Relaxed structures: amorphous Bi63W37 oxide

A learned potential made each cell by melting and quenching, and DFT then relaxed it at 0 K.

A cell of the glass, with its volume free (Bi22O69W12), relaxed in r2SCAN+rVV10:
103
Lattice="11.6337 0 0 0 11.6337 0 0 0 11.6337" pbc="T T T"
O 1.353 6.038 0.048
O 1.635 9.78 0.11
W 9.208 8.762 0.334
O 10.425 10.332 0.296
O 8.132 7.24 0.396
Bi 2.851 7.655 0.374
O 5.007 4.36 0.579
O 1.2 2.742 0.671
O 7.881 3.539 0.726
Bi 3.275 1.619 1.014
Bi 6.348 11.305 1.012
W 11.117 2.351 1.069
O 7.784 9.699 1.322
Bi 11.335 6.405 1.439
O 3.901 6.341 1.92
O 1.159 7.893 1.945
O 11.077 0.861 1.972
O 10.015 8.506 2.035
Bi 0.498 10.056 1.98
O 2.275 0.062 2.069
O 10.38 3.62 2.066
O 4.605 9.935 2.089
Bi 6.258 7.89 2.204
W 4.852 4.725 2.322
O 3.477 3.473 2.536
O 6.494 5.76 2.587
O 4.592 0.907 2.753
O 7.4 0.262 2.88
Bi 8.195 4.202 2.933
O 6.148 3.319 3.032
O 0.624 5.269 3.342
W 3.633 10.885 3.283
O 2.334 9.69 3.676
Bi 8.782 10.165 3.674
O 4.935 7.975 3.884
O 7.448 8.523 3.872
O 4.276 5.252 4.242
Bi 3.015 7.168 4.24
Bi 6.365 1.42 4.295
O 8.356 2.557 4.424
O 11.441 11.146 4.395
O 2.358 0.852 4.6
O 9.895 4.979 4.838
O 4.673 10.821 4.795
Bi 3.208 3.45 4.911
O 11.472 2.462 5
W 11.627 5.579 4.993
O 11.495 7.319 5.053
W 0.654 0.849 5.172
O 1.919 5.298 5.518
O 7.521 10.929 5.474
Bi 5.622 8.965 5.679
O 9.613 9.54 5.808
O 5.051 3.311 6.123
O 3.607 8.133 6.138
Bi 9.465 3.118 6.158
O 7.552 4.376 6.488
O 9.333 0.902 6.566
O 5.973 6.533 6.85
Bi 8.742 7.196 6.842
O 0.675 0.416 6.899
O 11.613 4.98 6.886
Bi 0.026 9.313 6.887
O 2.109 3.13 6.983
W 8.69 10.906 6.965
W 5.87 4.714 7.062
W 1.875 4.993 7.535
O 3.728 5.181 7.499
O 7.869 8.975 7.632
O 10.592 7.725 7.732
O 1.776 6.796 7.96
O 10.237 10.512 8.015
O 5.343 9.614 8.084
Bi 3.947 7.462 8.333
O 7.619 11.272 8.395
O 2.703 11.621 8.622
Bi 1.43 1.816 8.731
O 5.973 4.381 8.766
O 8.83 6.228 8.769
O 0.847 9.563 9.028
O 1.368 4.375 9.208
W 6.757 9.402 9.218
Bi 4.673 0.782 9.396
O 8.127 2.765 9.502
Bi 10.963 6.322 9.554
O 3.296 2.442 9.684
O 6.415 7.752 9.765
O 3.306 9.092 9.87
W 2.05 10.409 10.047
Bi 10.161 11.498 10.192
O 3.654 6.313 10.323
O 8.55 9.424 10.317
O 0.708 0.272 10.384
O 6.091 10.525 10.483
Bi 7.789 5.589 10.555
Bi 2.89 4.467 10.941
O 9.834 5.177 11.004
O 3.581 11.604 11.042
O 5.949 1.876 11.106
W 7.731 2.237 11.113
O 10.123 2.12 11.201
O 10.66 7.768 11.2
O 8.198 0.536 11.596
